Relaxed structures from a DFT study of Sn on Se's site in free-standing monolayer 1T-PtSe2

They can include metastable forms and reference structures, such as a clean host or a free molecule. Learned potentials proposed many of the starting structures, and made any amorphous part.

A slab (Pt25Se49Sn, charge +2), relaxed in r2SCAN+rVV10:
75
Lattice="18.4222 0 0 -9.2111 15.9541 0 0 0 19" pbc="T T F"
Se 1.856 1.068 7.779
Se 16.566 1.068 7.779
Se 0 4.281 7.782
Se 5.53 1.079 7.92
Se 12.892 1.079 7.92
Se 3.666 4.255 7.947
Se 14.756 4.255 7.946
Se -1.847 7.456 7.921
Se 1.847 7.456 7.921
Se -5.528 13.833 7.917
Se 5.528 13.833 7.917
Se 9.211 13.858 7.942
Se 9.211 1.077 7.964
Se 7.358 4.255 7.99
Se 11.064 4.255 7.99
Se 5.513 7.451 7.989
Se 9.211 7.455 7.994
Se 12.909 7.451 7.989
Se -3.687 10.645 7.963
Se 0 10.647 7.954
Se 3.687 10.645 7.963
Se 7.366 10.66 7.987
Se 11.056 10.66 7.987
Se -1.842 13.838 7.954
Se 1.842 13.838 7.953
Pt 0 0.149 9.14
Pt -1.723 3.133 9.143
Pt 1.723 3.133 9.144
Pt 3.668 0.021 9.201
Pt 14.754 0.021 9.2
Pt 0 6.373 9.203
Pt 7.361 0.014 9.272
Pt 11.061 0.014 9.272
Pt 5.483 3.2 9.271
Pt 9.211 3.197 9.306
Pt 12.939 3.2 9.271
Pt -3.662 6.356 9.271
Pt 3.661 6.356 9.271
Pt 7.361 6.387 9.31
Pt 11.061 6.387 9.31
Pt -5.523 9.585 9.304
Pt -1.841 9.575 9.272
Pt 1.841 9.574 9.272
Pt 5.523 9.585 9.304
Pt 9.211 9.592 9.308
Pt -7.39 12.812 9.267
Pt -3.692 12.779 9.27
Pt 0 12.774 9.279
Pt 3.692 12.779 9.27
Pt 7.39 12.812 9.266
Se 3.564 2.115 10.554
Se 7.335 2.143 10.6
Se 11.088 2.143 10.599
Se 14.858 2.115 10.554
Se -1.764 5.236 10.555
Se 1.764 5.236 10.555
Se 5.5 5.313 10.622
Se 9.211 5.33 10.634
Se 12.922 5.313 10.622
Se -3.673 8.488 10.599
Se 0 8.477 10.575
Se 3.672 8.488 10.599
Se 7.37 8.519 10.632
Se 11.052 8.519 10.632
Se -5.549 11.737 10.596
Se -1.851 11.706 10.597
Se 1.851 11.706 10.597
Se 5.549 11.737 10.596
Se 9.211 11.742 10.617
Se -3.723 14.922 10.574
Se 0 14.91 10.598
Se 3.723 14.923 10.573
Se -7.411 15.015 10.551
Se 7.411 15.015 10.551
Sn -0.001 2.136 11.221

A slab (Pt25Se49Sn, charge +2, net moment 2 μB), relaxed in r2SCAN+rVV10:
75
Lattice="18.4222 0 0 -9.2111 15.9541 0 0 0 19" pbc="T T F"
Se 9.208 13.733 7.929
Se 5.493 1.06 8.013
Se 9.206 1.058 8.007
Se 12.911 1.059 8.002
Se 16.604 1.059 8.033
Se 7.375 4.234 7.994
Se 11.066 4.236 8.002
Se 0.009 4.264 8.006
Se 3.739 4.291 7.955
Se 14.724 4.264 7.999
Se -1.835 7.449 7.988
Se 5.535 7.444 7.968
Se 9.226 7.428 7.969
Se 12.909 7.439 7.991
Se 1.836 7.457 7.979
Se -3.683 10.647 7.998
Se -0.005 10.649 8
Se 3.68 10.643 7.985
Se 7.369 10.621 7.962
Se 11.07 10.628 7.979
Se -1.851 13.836 8.01
Se 1.836 13.832 8.004
Se 5.52 13.836 7.986
Se -5.536 13.856 8.006
Se 1.78 1.091 8.083
Pt 7.355 0.007 9.333
Pt 11.056 0.002 9.329
Pt -1.817 3.196 9.316
Pt 5.507 3.204 9.316
Pt 9.216 3.183 9.332
Pt 12.926 3.193 9.325
Pt -3.673 6.366 9.316
Pt 0.007 6.399 9.319
Pt 3.691 6.386 9.294
Pt 7.376 6.375 9.297
Pt 11.065 6.372 9.31
Pt -5.519 9.57 9.319
Pt -1.843 9.579 9.321
Pt 1.842 9.581 9.315
Pt 5.528 9.57 9.299
Pt 9.218 9.56 9.288
Pt 7.372 12.748 9.289
Pt -3.695 12.773 9.328
Pt -0.006 12.771 9.331
Pt 3.683 12.765 9.318
Pt 11.036 12.759 9.302
Pt 5.532 15.943 9.336
Pt 3.662 0.008 9.36
Pt 1.813 3.23 9.377
Pt 9.18 15.939 9.403
Se 7.351 2.144 10.647
Se 11.076 2.137 10.647
Se 5.53 5.335 10.638
Se 9.216 5.325 10.641
Se -3.681 8.492 10.638
Se 0.002 8.52 10.646
Se 3.69 8.503 10.625
Se 7.378 8.501 10.618
Se 11.05 8.499 10.632
Se -5.547 11.701 10.638
Se -1.854 11.702 10.65
Se 1.845 11.701 10.646
Se 5.538 11.695 10.625
Se 9.204 11.677 10.625
Se 3.668 2.142 10.69
Se 14.785 2.113 10.676
Se -1.806 5.31 10.667
Se 12.906 5.318 10.661
Se 1.845 5.359 10.668
Se 7.344 14.847 10.677
Se -7.378 14.865 10.69
Se -3.695 14.896 10.662
Se -0.004 14.904 10.653
Se 3.685 14.887 10.652
Sn 0.081 2.056 11.071

A slab (Pt25Se49Sn, net moment 2 μB), relaxed in r2SCAN+rVV10:
75
Lattice="18.4222 0 0 -9.2111 15.9541 0 0 0 19" pbc="T T F"
Se 3.798 4.323 7.909
Se 14.624 4.323 7.909
Se 9.211 13.699 7.912
Se 1.822 1.078 7.982
Se 5.525 1.071 7.984
Se 9.211 1.075 8.001
Se 12.898 1.071 7.984
Se 16.6 1.078 7.983
Se 0 4.234 7.982
Se 7.383 4.258 8.01
Se 11.039 4.258 8.01
Se -1.845 7.444 7.984
Se 1.845 7.444 7.984
Se 9.211 7.449 8.013
Se 5.534 7.461 8.011
Se 12.888 7.461 8.011
Se -3.692 10.635 8.002
Se 0 10.637 7.987
Se 3.692 10.635 8.002
Se 7.362 10.627 8.012
Se 11.06 10.627 8.012
Se -5.532 13.829 7.986
Se -1.844 13.83 7.987
Se 1.844 13.83 7.987
Se 5.532 13.829 7.985
Pt 0 0.042 9.302
Pt 3.677 0.007 9.299
Pt 7.365 0.004 9.313
Pt 11.057 0.004 9.313
Pt 14.746 0.007 9.299
Pt -1.81 3.175 9.301
Pt 1.81 3.174 9.3
Pt 5.519 3.2 9.308
Pt 9.211 3.191 9.341
Pt 12.903 3.2 9.308
Pt 0 6.375 9.298
Pt 3.686 6.375 9.308
Pt 7.369 6.385 9.335
Pt 11.053 6.385 9.334
Pt 14.736 6.375 9.308
Pt -5.524 9.577 9.343
Pt -1.841 9.571 9.313
Pt 1.841 9.571 9.313
Pt 5.524 9.577 9.342
Pt 9.211 9.575 9.336
Pt -3.687 12.769 9.314
Pt 0 12.766 9.311
Pt 3.687 12.769 9.314
Pt 7.378 12.77 9.31
Pt 11.045 12.77 9.311
Se 3.657 2.131 10.622
Se 14.765 2.131 10.622
Se -1.829 5.296 10.622
Se 1.829 5.296 10.622
Se 5.519 5.317 10.646
Se 12.903 5.317 10.646
Se 0 8.503 10.631
Se -1.842 11.702 10.635
Se 1.842 11.702 10.635
Se 9.211 11.711 10.648
Se -7.383 14.918 10.624
Se -3.691 14.898 10.632
Se 0 14.894 10.635
Se 3.691 14.898 10.631
Se 7.383 14.918 10.624
Se 7.353 2.122 10.652
Se 11.07 2.122 10.652
Se 9.211 5.321 10.663
Se -3.669 8.501 10.653
Se 3.669 8.501 10.653
Se 7.369 8.511 10.664
Se 11.054 8.511 10.664
Se -5.527 11.72 10.654
Se 5.528 11.721 10.654
Sn 0 2.132 11.091

A slab (Pt25Se49Sn), relaxed in r2SCAN+rVV10:
75
Lattice="18.4222 0 0 -9.2111 15.9541 0 0 0 19" pbc="T T F"
Se 3.795 4.325 7.919
Se 9.206 13.662 7.892
Se 16.6 1.037 7.978
Se 5.487 1.075 8.029
Se 9.199 1.073 8.025
Se 12.898 1.069 7.998
Se 7.389 4.234 8.035
Se 11.066 4.237 8.046
Se 0.027 4.28 7.951
Se 14.717 4.266 7.99
Se 5.559 7.442 7.983
Se 9.239 7.42 8.018
Se 12.908 7.437 8.034
Se -1.85 7.454 7.983
Se 1.857 7.469 7.962
Se -3.699 10.646 8.014
Se 3.691 10.637 7.98
Se 7.381 10.602 7.979
Se 11.078 10.617 8.018
Se -0.012 10.652 7.984
Se -1.865 13.845 8.006
Se 1.83 13.838 7.989
Se 5.52 13.812 7.971
Se -5.553 13.854 8.023
Se 1.751 1.109 8.077
Pt -1.765 3.168 9.235
Pt 7.346 0.011 9.339
Pt 11.053 0.002 9.326
Pt 5.505 3.207 9.339
Pt 12.938 3.184 9.341
Pt 1.785 3.255 9.342
Pt -3.659 6.359 9.331
Pt 0.016 6.404 9.282
Pt 3.699 6.404 9.295
Pt 7.382 6.373 9.333
Pt -1.844 9.581 9.317
Pt 1.842 9.587 9.3
Pt 5.533 9.566 9.306
Pt 9.222 9.557 9.324
Pt 7.359 12.731 9.292
Pt -3.704 12.779 9.334
Pt -0.012 12.775 9.316
Pt 3.678 12.763 9.304
Pt 11.033 12.759 9.325
Pt 5.533 15.935 9.298
Pt 3.636 0.023 9.354
Pt 9.219 3.182 9.37
Pt 11.073 6.368 9.361
Pt -5.516 9.566 9.356
Pt 9.146 15.948 9.363
Se 14.837 2.102 10.63
Se -1.771 5.273 10.621
Se 5.518 5.34 10.647
Se 1.85 5.371 10.622
Se 0.006 8.52 10.626
Se 3.675 8.52 10.632
Se 7.369 8.507 10.642
Se -1.85 11.707 10.643
Se 1.835 11.707 10.631
Se 5.513 11.696 10.634
Se 9.194 11.686 10.634
Se 7.339 14.839 10.629
Se -0.008 14.897 10.648
Se 3.688 14.884 10.633
Se 7.351 2.129 10.68
Se 11.087 2.116 10.673
Se 3.633 2.165 10.667
Se 9.219 5.318 10.684
Se 12.931 5.304 10.681
Se -3.657 8.492 10.662
Se 11.059 8.501 10.675
Se -5.533 11.706 10.67
Se -7.416 14.884 10.664
Se -3.713 14.905 10.658
Sn 0.146 2.018 11.108

A slab (Pt25Se49Sn, net moment 2 μB), relaxed in r2SCAN+rVV10:
75
Lattice="18.4222 0 0 -9.2111 15.9541 0 0 0 19" pbc="T T F"
Se 3.791 4.315 8.017
Se 14.624 4.316 8.016
Se 9.208 13.681 8.008
Se 5.499 1.059 8.125
Se 9.209 1.062 8.11
Se 12.92 1.059 8.126
Se 7.377 4.234 8.094
Se 11.039 4.234 8.093
Se 5.536 7.445 8.064
Se 9.208 7.425 8.058
Se 12.879 7.446 8.061
Se -1.844 7.454 8.08
Se 1.838 7.453 8.082
Se -3.69 10.643 8.079
Se -0.002 10.65 8.081
Se 3.685 10.643 8.081
Se 7.358 10.614 8.061
Se 11.057 10.614 8.059
Se -5.535 13.843 8.112
Se -1.847 13.837 8.096
Se 1.844 13.837 8.097
Se 5.531 13.844 8.115
Se 1.783 1.077 8.235
Se 16.638 1.078 8.239
Se -0.003 4.25 8.168
Pt 7.361 0.001 9.431
Pt 11.057 0.001 9.432
Pt 5.519 3.198 9.422
Pt 9.208 3.183 9.435
Pt 12.898 3.199 9.423
Pt -0.003 6.408 9.426
Pt 3.693 6.394 9.394
Pt 7.369 6.374 9.395
Pt 11.047 6.374 9.394
Pt 14.722 6.397 9.392
Pt -1.846 9.583 9.403
Pt 1.841 9.582 9.404
Pt 5.523 9.564 9.397
Pt 9.208 9.554 9.378
Pt 12.893 9.565 9.394
Pt 7.362 12.728 9.406
Pt 11.055 12.727 9.405
Pt -3.688 12.764 9.417
Pt -0.002 12.77 9.415
Pt 3.684 12.765 9.419
Pt -1.859 3.244 9.486
Pt 1.854 3.242 9.483
Pt -5.541 15.948 9.476
Pt 5.537 15.949 9.478
Pt 9.211 15.862 9.546
Se 5.527 5.333 10.732
Se 9.208 5.323 10.736
Se 12.889 5.334 10.731
Se -3.683 8.513 10.728
Se -0.003 8.539 10.735
Se 3.677 8.51 10.73
Se 7.369 8.5 10.713
Se 11.049 8.501 10.712
Se -5.521 11.682 10.738
Se -1.844 11.701 10.734
Se 1.84 11.7 10.735
Se 5.517 11.682 10.74
Se 9.209 11.661 10.715
Se -0.002 14.893 10.746
Se 3.687 2.144 10.785
Se 7.355 2.127 10.761
Se 11.061 2.127 10.762
Se 14.728 2.145 10.787
Se -1.865 5.374 10.754
Se 1.856 5.371 10.755
Se -7.351 14.802 10.789
Se 7.348 14.802 10.79
Se -3.678 14.877 10.761
Se 3.674 14.878 10.763
Sn -0.005 2.074 10.992

A slab (Pt25Se49Sn, charge +1, net moment 1 μB), relaxed in r2SCAN+rVV10:
75
Lattice="18.4222 0 0 -9.2111 15.9541 0 0 0 19" pbc="T T F"
Se 16.594 1.049 7.9
Se 1.79 1.081 7.938
Se 0.009 4.287 7.865
Se 3.739 4.289 7.921
Se -1.851 7.456 7.94
Se 1.853 7.463 7.931
Se 9.209 13.721 7.891
Se 5.524 13.822 7.94
Se 5.505 1.072 7.97
Se 9.207 1.07 7.99
Se 12.901 1.069 7.961
Se 7.374 4.236 8.007
Se 11.066 4.237 8.014
Se 14.736 4.255 7.963
Se 5.539 7.442 7.974
Se 9.225 7.425 7.994
Se 12.906 7.435 7.998
Se -3.693 10.641 7.976
Se -0.005 10.648 7.96
Se 3.69 10.638 7.963
Se 7.371 10.615 7.966
Se 11.067 10.622 7.983
Se -5.54 13.839 7.96
Se -1.853 13.838 7.971
Se 1.838 13.835 7.966
Pt -1.739 3.162 9.205
Pt 1.746 3.203 9.241
Pt 0.007 6.395 9.235
Pt 3.649 0.014 9.274
Pt 7.353 0.008 9.299
Pt 11.059 0.004 9.296
Pt 18.39 0.039 9.266
Pt 5.492 3.199 9.298
Pt 9.215 3.183 9.334
Pt 12.941 3.187 9.305
Pt -3.662 6.356 9.29
Pt 3.682 6.377 9.27
Pt 7.372 6.373 9.313
Pt 11.067 6.37 9.326
Pt -5.519 9.568 9.315
Pt -1.843 9.577 9.284
Pt 1.842 9.579 9.277
Pt 5.527 9.57 9.296
Pt 9.216 9.563 9.301
Pt -3.698 12.774 9.291
Pt -0.006 12.772 9.29
Pt 3.686 12.767 9.281
Pt 7.375 12.757 9.265
Pt 11.034 12.768 9.278
Pt 5.541 15.949 9.255
Se 3.592 2.137 10.604
Se 7.34 2.13 10.635
Se 11.088 2.125 10.633
Se 14.848 2.108 10.596
Se -1.772 5.27 10.583
Se 1.809 5.313 10.579
Se 5.508 5.323 10.626
Se 12.928 5.307 10.645
Se -3.666 8.488 10.618
Se 0.002 8.503 10.592
Se 3.674 8.501 10.606
Se 7.37 8.506 10.626
Se 11.056 8.504 10.64
Se -5.541 11.714 10.62
Se -1.851 11.704 10.611
Se 1.843 11.704 10.607
Se 5.533 11.709 10.606
Se 9.204 11.699 10.612
Se -7.406 14.92 10.603
Se -3.717 14.907 10.608
Se -0.005 14.9 10.616
Se 3.704 14.897 10.602
Se 7.371 14.899 10.591
Se 9.215 5.318 10.653
Sn 0.088 2.048 11.135

A slab (Pt25Se49Sn, charge +2), relaxed in HSE06:
75
Lattice="18.4601 0 0 -9.23 15.9869 0 0 0 19" pbc="T T F"
Se 1.863 1.056 7.763
Se 16.597 1.056 7.762
Se 0 4.282 7.764
Se 5.544 1.071 7.922
Se 12.916 1.071 7.922
Se 3.669 4.25 7.94
Se 14.791 4.25 7.94
Se -1.853 7.463 7.922
Se 1.853 7.463 7.922
Se -5.539 13.848 7.921
Se 5.539 13.848 7.921
Se 9.23 13.883 7.939
Se 9.23 1.068 7.969
Se 7.37 4.252 7.992
Se 11.09 4.252 7.992
Se 5.521 7.454 7.992
Se 9.23 7.461 7.994
Se 12.94 7.454 7.992
Se -3.693 10.657 7.968
Se 0 10.658 7.962
Se 3.694 10.657 7.968
Se 7.381 10.675 7.99
Se 11.079 10.676 7.99
Se -1.846 13.856 7.962
Se 1.846 13.855 7.962
Pt 0 0.13 9.102
Pt -1.734 3.132 9.103
Pt 1.735 3.132 9.104
Pt 3.673 0.011 9.175
Pt 14.787 0.011 9.175
Pt 0 6.372 9.176
Pt -7.403 12.827 9.25
Pt 7.403 12.827 9.25
Pt 7.376 0.004 9.256
Pt 11.084 0.004 9.255
Pt 5.497 3.196 9.252
Pt 9.23 3.193 9.285
Pt 12.964 3.196 9.251
Pt -3.669 6.359 9.252
Pt 3.67 6.359 9.252
Pt 7.377 6.391 9.287
Pt 11.084 6.391 9.287
Pt -5.534 9.594 9.284
Pt -1.845 9.583 9.255
Pt 1.846 9.583 9.255
Pt 5.535 9.594 9.284
Pt 9.23 9.601 9.287
Pt -3.7 12.795 9.255
Pt 0 12.79 9.265
Pt 3.7 12.795 9.255
Se 3.559 2.109 10.504
Se 14.901 2.109 10.504
Se -1.76 5.223 10.504
Se 1.761 5.224 10.504
Se 0 8.477 10.533
Se -3.735 14.946 10.532
Se 3.735 14.946 10.532
Se -7.432 15.048 10.503
Se 7.432 15.048 10.503
Se 7.35 2.14 10.558
Se 11.11 2.14 10.558
Se 5.512 5.314 10.578
Se 9.23 5.333 10.59
Se 12.948 5.314 10.577
Se -3.682 8.493 10.558
Se 3.682 8.493 10.558
Se 7.387 8.525 10.589
Se 11.073 8.525 10.589
Se -5.562 11.75 10.556
Se -1.855 11.719 10.561
Se 1.855 11.719 10.561
Se 5.563 11.75 10.556
Se 9.23 11.755 10.576
Se 0 14.931 10.561
Sn -0.005 2.126 11.238

A slab (Pt25Se49Sn, charge +2, net moment 2 μB), relaxed in HSE06:
75
Lattice="18.4601 0 0 -9.23 15.9869 0 0 0 19" pbc="T T F"
Se 3.763 4.312 7.934
Se 9.224 13.757 7.922
Se 5.51 1.064 8.006
Se 9.222 1.063 8.008
Se 12.925 1.068 8.002
Se 16.624 1.063 8.012
Se 7.391 4.247 7.989
Se 0.002 4.267 7.998
Se 11.087 4.25 8.001
Se 14.76 4.269 8.02
Se 9.245 7.448 7.961
Se -1.848 7.464 7.993
Se 1.835 7.473 7.976
Se 5.546 7.467 7.96
Se 12.935 7.456 7.995
Se 7.38 10.645 7.957
Se -3.693 10.669 8.002
Se -0.011 10.67 8.002
Se 3.682 10.666 7.984
Se 11.092 10.654 7.98
Se -5.548 13.881 8.002
Se -1.858 13.865 8.011
Se 1.834 13.863 8.005
Se 5.525 13.863 7.98
Se 1.788 1.093 8.061
Pt 3.671 0.01 9.324
Pt 7.369 0.008 9.31
Pt 11.072 0.003 9.309
Pt -1.843 3.203 9.27
Pt 1.825 3.235 9.332
Pt 5.53 3.217 9.286
Pt 9.232 3.195 9.307
Pt 12.935 3.203 9.309
Pt 0.003 6.408 9.293
Pt 3.704 6.406 9.264
Pt 7.392 6.396 9.267
Pt 11.081 6.391 9.288
Pt 14.768 6.386 9.303
Pt -5.535 9.592 9.301
Pt -1.851 9.598 9.304
Pt 1.842 9.6 9.292
Pt 5.536 9.593 9.274
Pt 9.232 9.582 9.262
Pt -3.705 12.799 9.307
Pt -0.009 12.797 9.31
Pt 3.686 12.792 9.294
Pt 7.382 12.771 9.261
Pt 11.057 12.781 9.278
Pt 5.535 15.98 9.303
Pt 9.194 15.972 9.342
Se 3.674 2.147 10.633
Se 11.09 2.143 10.606
Se 14.817 2.12 10.619
Se 7.366 2.151 10.601
Se -1.812 5.304 10.612
Se 9.23 5.342 10.593
Se 12.918 5.335 10.624
Se 1.853 5.363 10.603
Se 5.546 5.352 10.583
Se -3.695 8.512 10.6
Se 0 8.531 10.601
Se 3.695 8.523 10.579
Se 7.391 8.522 10.568
Se 11.065 8.52 10.588
Se -5.563 11.728 10.596
Se -1.86 11.727 10.608
Se 1.846 11.725 10.602
Se 5.545 11.722 10.579
Se 9.217 11.702 10.577
Se -7.4 14.914 10.633
Se -3.709 14.93 10.615
Se -0.008 14.934 10.61
Se 3.691 14.92 10.606
Se 7.361 14.889 10.611
Sn 0.209 2.001 11.078

A slab (Pt25Se49Sn, charge +1, net moment 1 μB), relaxed in HSE06:
75
Lattice="18.4601 0 0 -9.23 15.9869 0 0 0 19" pbc="T T F"
Se 1.797 1.087 7.939
Se 16.617 1.055 7.902
Se 0.005 4.284 7.881
Se 3.765 4.311 7.906
Se -1.856 7.469 7.949
Se 1.853 7.477 7.936
Se 9.225 13.748 7.893
Se 5.531 13.849 7.944
Se 5.518 1.075 7.971
Se 9.223 1.073 7.989
Se 12.92 1.072 7.962
Se 7.389 4.25 7.999
Se 11.087 4.251 8.007
Se 14.76 4.268 7.961
Se 9.244 7.446 7.987
Se 5.55 7.464 7.97
Se 12.933 7.455 7.998
Se 7.384 10.641 7.967
Se -3.702 10.664 7.98
Se -0.008 10.669 7.966
Se 3.694 10.661 7.966
Se 11.088 10.65 7.987
Se -5.553 13.867 7.965
Se -1.859 13.866 7.976
Se 1.838 13.863 7.971
Pt 18.423 0.031 9.232
Pt -1.77 3.17 9.19
Pt 1.775 3.215 9.219
Pt 0.005 6.403 9.221
Pt 3.694 6.397 9.247
Pt 7.386 12.781 9.246
Pt 5.545 15.983 9.235
Pt 3.658 0.017 9.254
Pt 7.367 0.009 9.279
Pt 11.077 0.005 9.276
Pt 5.514 3.211 9.273
Pt 9.233 3.193 9.307
Pt 12.956 3.196 9.283
Pt -3.675 6.374 9.274
Pt 7.388 6.392 9.284
Pt 11.087 6.387 9.3
Pt -5.533 9.591 9.297
Pt -1.849 9.596 9.268
Pt 1.843 9.598 9.26
Pt 5.536 9.592 9.275
Pt 9.233 9.585 9.278
Pt -3.707 12.801 9.275
Pt -0.008 12.798 9.273
Pt 3.69 12.793 9.264
Pt 11.056 12.793 9.263
Se -1.781 5.276 10.545
Se 1.82 5.324 10.535
Se 7.383 14.934 10.544
Se 3.611 2.144 10.561
Se 7.358 2.138 10.589
Se 11.104 2.133 10.588
Se 14.864 2.112 10.554
Se 5.525 5.339 10.578
Se 9.232 5.333 10.603
Se 12.945 5.321 10.601
Se -3.678 8.507 10.579
Se 0.001 8.518 10.554
Se 3.681 8.52 10.565
Se 7.385 8.525 10.58
Se 11.075 8.522 10.596
Se -5.554 11.738 10.581
Se -1.857 11.728 10.573
Se 1.844 11.727 10.568
Se 5.541 11.734 10.566
Se 9.219 11.722 10.571
Se -3.725 14.939 10.568
Se -0.007 14.931 10.576
Se 3.706 14.928 10.561
Se -7.425 14.962 10.56
Sn 0.143 2.039 11.119

A slab (Pt25Se49Sn, net moment 2 μB), relaxed in HSE06:
75
Lattice="18.4601 0 0 -9.23 15.9869 0 0 0 19" pbc="T T F"
Se 3.812 4.332 7.92
Se 14.649 4.332 7.92
Se 9.23 13.717 7.92
Se 1.828 1.077 7.987
Se 5.538 1.072 7.996
Se 9.23 1.075 8.014
Se 12.922 1.072 7.996
Se 16.632 1.077 7.987
Se 0 4.242 7.988
Se 7.399 4.265 8.025
Se 11.061 4.265 8.025
Se -1.852 7.457 7.996
Se 1.852 7.457 7.996
Se 5.547 7.472 8.025
Se 9.23 7.461 8.027
Se 12.913 7.472 8.025
Se 7.378 10.645 8.026
Se 11.082 10.645 8.026
Se -3.7 10.653 8.014
Se 0 10.656 7.999
Se 3.7 10.653 8.015
Se -5.543 13.852 7.996
Se -1.848 13.857 7.999
Se 1.848 13.857 7.999
Se 5.543 13.852 7.996
Pt 0 0.03 9.279
Pt 3.684 0.005 9.285
Pt 7.38 0.001 9.304
Pt 11.08 0.001 9.304
Pt 14.776 0.005 9.285
Pt -1.822 3.183 9.279
Pt 1.821 3.183 9.278
Pt 5.534 3.204 9.301
Pt 9.23 3.195 9.334
Pt 12.926 3.204 9.3
Pt 0 6.385 9.285
Pt 3.696 6.388 9.301
Pt 7.385 6.396 9.328
Pt 11.075 6.396 9.328
Pt 14.764 6.388 9.301
Pt -5.535 9.594 9.335
Pt -1.845 9.588 9.304
Pt 1.845 9.588 9.304
Pt 5.535 9.594 9.335
Pt 9.23 9.591 9.328
Pt -3.695 12.792 9.304
Pt 0 12.79 9.3
Pt 3.695 12.792 9.304
Pt 7.392 12.79 9.301
Pt 11.068 12.79 9.301
Se 3.661 2.131 10.587
Se 7.369 2.123 10.623
Se 11.091 2.123 10.623
Se 14.799 2.131 10.587
Se -1.83 5.302 10.587
Se 1.83 5.302 10.587
Se 5.532 5.325 10.617
Se 9.23 5.329 10.635
Se 12.928 5.325 10.617
Se -3.677 8.518 10.623
Se 0 8.517 10.598
Se 3.677 8.518 10.623
Se 7.384 8.526 10.636
Se 11.076 8.526 10.636
Se -5.537 11.741 10.623
Se -1.846 11.724 10.603
Se 1.845 11.724 10.603
Se 5.537 11.741 10.623
Se 9.23 11.731 10.617
Se -7.399 14.949 10.587
Se -3.7 14.926 10.598
Se 0 14.921 10.603
Se 3.7 14.926 10.598
Se 7.399 14.949 10.587
Sn 0 2.131 11.08

A slab (Pt25Se49Sn, net moment 2 μB), relaxed in HSE06:
75
Lattice="18.4601 0 0 -9.23 15.9869 0 0 0 19" pbc="T T F"
Se 9.232 13.678 8.02
Se 9.228 1.068 8.149
Se 3.801 4.331 8.071
Se 7.398 4.252 8.133
Se 11.067 4.254 8.132
Se 14.664 4.329 8.07
Se 9.235 7.445 8.101
Se -1.839 7.467 8.138
Se 1.844 7.469 8.136
Se 5.554 7.464 8.105
Se 12.915 7.466 8.113
Se 7.377 10.633 8.101
Se 11.093 10.637 8.11
Se -3.693 10.667 8.131
Se -0.001 10.673 8.128
Se 3.694 10.665 8.122
Se -1.85 13.87 8.14
Se 1.845 13.868 8.135
Se 5.54 13.869 8.142
Se 5.517 1.069 8.168
Se 12.939 1.068 8.156
Se 0.006 4.254 8.231
Se -5.542 13.876 8.156
Se 1.8 1.102 8.275
Se 16.655 1.092 8.254
Pt 11.08 0.004 9.448
Pt 5.545 3.213 9.446
Pt 12.921 3.21 9.439
Pt -3.703 6.411 9.425
Pt 3.712 6.42 9.422
Pt 7.392 6.394 9.415
Pt 11.075 6.394 9.419
Pt -5.533 9.588 9.428
Pt -1.845 9.605 9.434
Pt 1.847 9.606 9.43
Pt 5.539 9.588 9.417
Pt 9.233 9.578 9.4
Pt -3.693 12.796 9.442
Pt 0 12.8 9.437
Pt 3.692 12.793 9.433
Pt 7.377 12.751 9.414
Pt 11.081 12.756 9.423
Pt 3.682 0.003 9.495
Pt 7.38 0.006 9.453
Pt 9.233 3.195 9.452
Pt 16.581 3.245 9.498
Pt 1.888 3.259 9.52
Pt 0.004 6.419 9.465
Pt 9.222 15.898 9.515
Pt 5.545 15.983 9.478
Se 9.233 5.339 10.735
Se 12.917 5.345 10.738
Se 5.55 5.352 10.734
Se -3.683 8.53 10.74
Se 3.69 8.539 10.735
Se 7.388 8.524 10.712
Se 11.074 8.522 10.719
Se 0.003 8.559 10.745
Se -5.527 11.711 10.746
Se -1.844 11.73 10.738
Se 1.846 11.731 10.734
Se 5.526 11.711 10.736
Se 9.227 11.695 10.705
Se 0.002 14.927 10.746
Se 7.382 2.137 10.759
Se 11.087 2.135 10.754
Se 14.755 2.142 10.778
Se 3.718 2.152 10.792
Se -1.862 5.375 10.766
Se 1.879 5.394 10.768
Se -7.378 14.847 10.769
Se 7.367 14.84 10.757
Se -3.684 14.915 10.761
Se 3.685 14.912 10.751
Sn 0.024 2.044 10.98

A slab (Pt25Se49Sn), relaxed in HSE06:
75
Lattice="18.4601 0 0 -9.23 15.9869 0 0 0 19" pbc="T T F"
Se 3.808 4.33 8.139
Se 14.652 4.33 8.138
Se 9.23 7.461 8.146
Se 9.23 13.718 8.136
Se 5.53 1.055 8.236
Se 9.23 1.057 8.207
Se 12.93 1.055 8.235
Se 7.401 4.262 8.169
Se 11.059 4.262 8.169
Se -1.832 7.458 8.236
Se 1.832 7.458 8.236
Se 5.545 7.476 8.17
Se 12.915 7.476 8.17
Se 7.374 10.644 8.17
Se 11.086 10.644 8.17
Se -3.684 10.662 8.208
Se 0 10.66 8.218
Se 3.684 10.662 8.208
Se -5.533 13.868 8.236
Se -1.844 13.854 8.218
Se 1.844 13.854 8.218
Se 5.533 13.868 8.236
Se 1.826 1.079 8.366
Se 16.635 1.079 8.366
Se 0 4.237 8.368
Pt 5.578 3.207 9.502
Pt 9.23 3.199 9.489
Pt 12.882 3.207 9.501
Pt 3.721 6.424 9.502
Pt 7.394 6.4 9.461
Pt 11.067 6.4 9.461
Pt 14.739 6.424 9.502
Pt -1.846 9.598 9.523
Pt 1.846 9.598 9.523
Pt 5.539 9.591 9.49
Pt 9.23 9.581 9.462
Pt 12.921 9.591 9.49
Pt 7.373 12.75 9.501
Pt 11.087 12.75 9.502
Pt -3.686 12.787 9.523
Pt 0 12.789 9.523
Pt 3.686 12.787 9.523
Pt -1.841 15.983 9.523
Pt 1.841 15.983 9.522
Pt 1.966 3.266 9.616
Pt 16.494 3.266 9.616
Pt 0 6.411 9.583
Pt 9.23 15.851 9.612
Pt -5.523 15.978 9.582
Pt 5.523 15.978 9.581
Sn 0 2.131 10.779
Se 7.402 2.133 10.818
Se 11.058 2.133 10.818
Se 5.57 5.347 10.787
Se 9.23 5.338 10.773
Se 12.89 5.347 10.787
Se -3.702 8.541 10.819
Se 3.702 8.541 10.819
Se 7.391 8.522 10.773
Se 11.069 8.522 10.774
Se 0 8.555 10.843
Se -5.53 11.708 10.819
Se -1.845 11.724 10.825
Se 1.845 11.724 10.825
Se 5.53 11.708 10.819
Se 9.23 11.687 10.787
Se -3.666 14.906 10.843
Se 0 14.92 10.825
Se 3.666 14.906 10.842
Se 3.788 2.153 10.863
Se 14.672 2.153 10.862
Se -1.913 5.401 10.863
Se 1.913 5.401 10.864
Se -7.356 14.829 10.861
Se 7.356 14.829 10.86
